Relaxed structures: I-42d MgSiAs2(001) on R3m GeTe(11-20)

3 cells of MgSiAs2(001) on 4 of GeTe(11-20), with [010] along [2-201]; the film is strained by +2.8% and −3.5% in the plane and +0.5% along its normal. The learned potential PET-MAD placed the film on the substrate, for up to three pairs of terminations. DFT then relaxed up to 6 Å on each side of the interface, with the rest of the substrate held and the rest of the film rigid, and the same atoms of each slab alone.

The interface (54 As, 44 Ge, 27 Mg, 27 Si and 44 Te atoms), relaxed in r2SCAN+rVV10:
196
Lattice="0.281 6.0019 0 -17.278 0 0 0 0 60.48" pbc="T T F"
Te -13.173 2.761 6.878
Te -8.854 2.761 6.878
Te -4.534 2.761 6.878
Te -0.215 2.761 6.878
Ge -13.258 0.068 7.148
Ge -8.939 0.068 7.148
Ge -4.619 0.068 7.148
Ge -0.3 0.068 7.148
Ge -15.198 2.937 8.758
Ge -10.879 2.937 8.758
Ge -6.559 2.937 8.758
Ge -2.24 2.937 8.758
Te -15.194 5.783 8.952
Te -10.875 5.783 8.952
Te -6.555 5.783 8.952
Te -2.236 5.783 8.952
Te -13.136 2.795 11.145
Te -8.817 2.795 11.145
Te -4.497 2.795 11.145
Te -0.178 2.795 11.145
Ge -13.045 0.078 11.224
Ge -8.726 0.078 11.224
Ge -4.406 0.078 11.224
Ge -0.087 0.078 11.224
Ge -14.996 2.988 13.208
Ge -10.677 2.988 13.208
Ge -6.358 2.988 13.208
Ge -2.038 2.988 13.208
Te -15.145 5.795 13.208
Te -10.825 5.795 13.208
Te -6.506 5.795 13.208
Te -2.186 5.795 13.208
Te -13.126 2.794 15.297
Te -8.806 2.794 15.297
Te -4.487 2.794 15.297
Te -0.167 2.794 15.297
Ge -12.696 5.989 15.297
Ge -8.377 5.989 15.297
Ge -4.057 5.989 15.297
Ge 0.262 5.989 15.297
Ge -14.996 2.988 17.385
Ge -10.677 2.988 17.385
Ge -6.358 2.988 17.385
Ge -2.038 2.988 17.385
Te -15.145 5.795 17.385
Te -10.825 5.795 17.385
Te -6.506 5.795 17.385
Te -2.186 5.795 17.385
Te -13.126 2.794 19.473
Te -8.806 2.794 19.473
Te -4.487 2.794 19.473
Te -0.167 2.794 19.473
Ge -12.696 5.989 19.473
Ge -8.377 5.989 19.473
Ge -4.057 5.989 19.473
Ge 0.262 5.989 19.473
Ge -14.996 2.988 21.562
Ge -10.677 2.988 21.562
Ge -6.358 2.988 21.562
Ge -2.038 2.988 21.562
Te -15.145 5.795 21.562
Te -10.825 5.795 21.562
Te -6.506 5.795 21.562
Te -2.186 5.795 21.562
Te -4.551 2.779 23.65
Ge 0.122 5.996 23.602
Ge -12.891 0.017 23.712
Ge -4.777 0.059 23.695
Te -13.131 2.829 23.696
Te -8.822 2.843 23.653
Te -0.204 2.773 23.664
Ge -8.83 0.009 23.858
Ge -15.201 2.999 25.717
Ge -10.701 3.137 25.724
Ge -2.27 3.083 25.735
Te -10.774 5.905 25.748
Te -6.535 5.928 25.719
Te -2.176 5.857 25.665
Te -15.19 5.812 25.827
Ge -6.516 3.16 26.002
Ge -0.375 0.318 27.314
Te -0.271 2.906 27.64
Te -13.387 2.847 27.846
Te -8.781 3.31 27.903
Te -4.567 3.096 27.974
Ge -4.316 0.461 28.315
Ge -8.667 0.776 28.675
Ge -14.029 0.612 28.926
As -11.656 5.429 29.25
As -6.205 5.973 29.491
As -0.465 5.831 29.649
Mg -6.827 3.478 30.114
Mg -1.3 3.397 30.252
Mg -12.81 3.522 30.544
Si -15.929 0.377 30.568
Si -10.224 0.399 30.569
Si -4.487 0.515 30.765
As -8.669 4.787 31.767
As -2.97 4.827 31.839
As -11.301 1.963 31.944
As -17.015 2.05 31.858
As -5.599 2.12 32.031
As -14.479 4.892 31.96
Mg -7.337 0.424 33.093
Mg -1.513 0.454 33.07
Mg -13.036 0.446 33.189
Si -9.983 3.462 33.226
Si -15.787 3.475 33.297
Si -4.241 3.514 33.34
As -14.359 2.188 34.624
As -8.59 2.176 34.603
As -2.813 2.169 34.603
As -11.39 4.749 34.603
As -5.67 4.815 34.636
As 0.083 4.787 34.61
Mg -15.902 0.472 35.874
Mg -10.142 0.472 35.874
Mg -4.383 0.472 35.874
Si -12.878 3.476 35.931
Si -7.119 3.476 35.931
Si -1.359 3.476 35.931
As -11.71 1.957 37.292
As -5.951 1.957 37.292
As -0.192 1.957 37.292
As -14.052 4.99 37.292
As -8.292 4.99 37.292
As -2.533 4.99 37.292
Si -13.02 0.471 38.593
Si -7.261 0.471 38.593
Si -1.502 0.471 38.593
Mg -15.76 3.475 38.58
Mg -10.001 3.475 38.58
Mg -4.242 3.475 38.58
As -14.414 1.75 39.972
As -8.655 1.75 39.972
As -2.896 1.75 39.972
As -11.344 5.2 39.975
As -5.585 5.2 39.975
As 0.174 5.2 39.975
Mg -12.881 3.473 41.235
Mg -7.122 3.473 41.235
Mg -1.363 3.473 41.235
Si -15.898 0.475 41.292
Si -10.139 0.475 41.292
Si -4.38 0.475 41.292
As -17.072 1.99 42.654
As -11.312 1.99 42.654
As -5.553 1.99 42.654
As -14.449 4.958 42.653
As -8.69 4.958 42.653
As -2.931 4.958 42.653
Mg -13.021 0.474 43.941
Mg -7.262 0.474 43.941
Mg -1.503 0.474 43.941
Si -15.759 3.472 43.955
Si -10 3.472 43.955
Si -4.241 3.472 43.955
As -14.364 2.199 45.337
As -8.605 2.199 45.337
As -2.846 2.199 45.337
As -11.394 4.751 45.333
As -5.635 4.751 45.333
As 0.124 4.751 45.333
Mg -15.902 0.472 46.597
Mg -10.142 0.472 46.597
Mg -4.383 0.472 46.597
Si -12.878 3.476 46.653
Si -7.119 3.476 46.653
Si -1.359 3.476 46.653
As -11.686 1.974 48.038
As -5.927 1.974 48.038
As -0.167 1.974 48.038
As -14.055 5.002 47.983
As -8.295 5.002 47.983
As -2.536 5.002 47.983
Si -13.018 0.447 49.285
Si -7.259 0.447 49.285
Si -1.499 0.447 49.285
Mg -15.746 3.544 49.338
Mg -9.987 3.544 49.338
Mg -4.227 3.544 49.338
As -14.394 1.762 50.665
As -8.635 1.762 50.665
As -2.876 1.762 50.665
As -11.407 5.195 50.793
As -5.648 5.195 50.793
As 0.111 5.195 50.793
Si -16.229 0.946 51.841
Si -10.47 0.946 51.841
Si -4.71 0.946 51.841
Mg -12.673 3.143 52.076
Mg -6.913 3.143 52.076
Mg -1.154 3.143 52.076
As -16.588 2.206 53.586
As -10.829 2.206 53.586
As -5.07 2.206 53.586

The strained slab of I-42d MgSiAs2(001) alone (54 As, 27 Mg and 27 Si atoms), relaxed in r2SCAN+rVV10:
108
Lattice="0.281 6.0019 0 -17.278 0 0 0 0 38.4" pbc="T T F"
As -11.832 5.899 7.027
As -6.071 5.899 7.026
As -0.312 5.899 7.026
Mg -12.542 3.754 8.229
Mg -6.782 3.755 8.229
Mg -1.023 3.755 8.229
Si -16.428 0.188 8.64
Si -10.669 0.188 8.64
Si -4.909 0.188 8.64
As -14.495 4.887 9.69
As -8.735 4.887 9.69
As -2.976 4.887 9.69
As -17.072 2.092 9.8
As -11.312 2.092 9.8
As -5.553 2.092 9.8
Mg -13.088 0.498 10.949
Mg -7.329 0.498 10.949
Mg -1.569 0.498 10.949
Si -15.735 3.49 11.151
Si -9.976 3.49 11.151
Si -4.216 3.49 11.151
As -11.43 4.805 12.435
As -5.671 4.805 12.435
As 0.089 4.805 12.435
As -14.352 2.189 12.49
As -8.592 2.189 12.49
As -2.833 2.19 12.49
Mg -15.905 0.491 13.725
Mg -10.146 0.491 13.725
Mg -4.386 0.491 13.725
Si -12.882 3.496 13.782
Si -7.122 3.496 13.782
Si -1.363 3.496 13.782
As -11.714 1.976 15.143
As -5.954 1.976 15.143
As -0.195 1.976 15.143
As -14.055 5.01 15.144
As -8.296 5.01 15.144
As -2.536 5.01 15.144
Si -13.024 0.491 16.444
Si -7.264 0.491 16.444
Si -1.505 0.491 16.444
Mg -15.764 3.494 16.431
Mg -10.005 3.494 16.431
Mg -4.245 3.494 16.431
As -14.418 1.769 17.823
As -8.659 1.769 17.823
As -2.899 1.769 17.823
As -11.348 5.219 17.826
As -5.588 5.219 17.826
As 0.171 5.219 17.826
Si -15.902 0.495 19.143
Si -10.143 0.495 19.143
Si -4.383 0.495 19.143
Mg -12.885 3.492 19.087
Mg -7.126 3.492 19.087
Mg -1.366 3.492 19.087
As -17.075 2.009 20.505
As -11.316 2.009 20.505
As -5.556 2.009 20.505
As -14.453 4.977 20.505
As -8.694 4.977 20.505
As -2.934 4.977 20.505
Mg -13.025 0.493 21.792
Mg -7.265 0.493 21.792
Mg -1.506 0.493 21.792
Si -15.763 3.492 21.806
Si -10.004 3.492 21.806
Si -4.244 3.492 21.806
As -14.368 2.218 23.188
As -8.609 2.218 23.188
As -2.849 2.218 23.188
As -11.398 4.77 23.185
As -5.638 4.77 23.185
As 0.121 4.77 23.185
Mg -15.905 0.491 24.448
Mg -10.146 0.491 24.448
Mg -4.386 0.491 24.448
Si -12.882 3.496 24.505
Si -7.122 3.496 24.505
Si -1.363 3.496 24.505
As -14.058 5.021 25.834
As -8.299 5.021 25.834
As -2.539 5.021 25.834
As -11.69 1.994 25.889
As -5.93 1.994 25.889
As -0.171 1.994 25.889
Si -13.021 0.467 27.137
Si -7.262 0.467 27.137
Si -1.503 0.467 27.137
Mg -15.75 3.563 27.19
Mg -9.99 3.563 27.19
Mg -4.231 3.563 27.19
As -14.398 1.781 28.517
As -8.639 1.781 28.517
As -2.879 1.781 28.517
As -11.411 5.215 28.644
As -5.652 5.215 28.644
As 0.108 5.215 28.644
Si -16.232 0.965 29.692
Si -10.473 0.965 29.692
Si -4.714 0.965 29.692
Mg -12.676 3.163 29.927
Mg -6.917 3.163 29.927
Mg -1.157 3.163 29.927
As -16.592 2.225 31.437
As -10.833 2.225 31.437
As -5.073 2.225 31.437
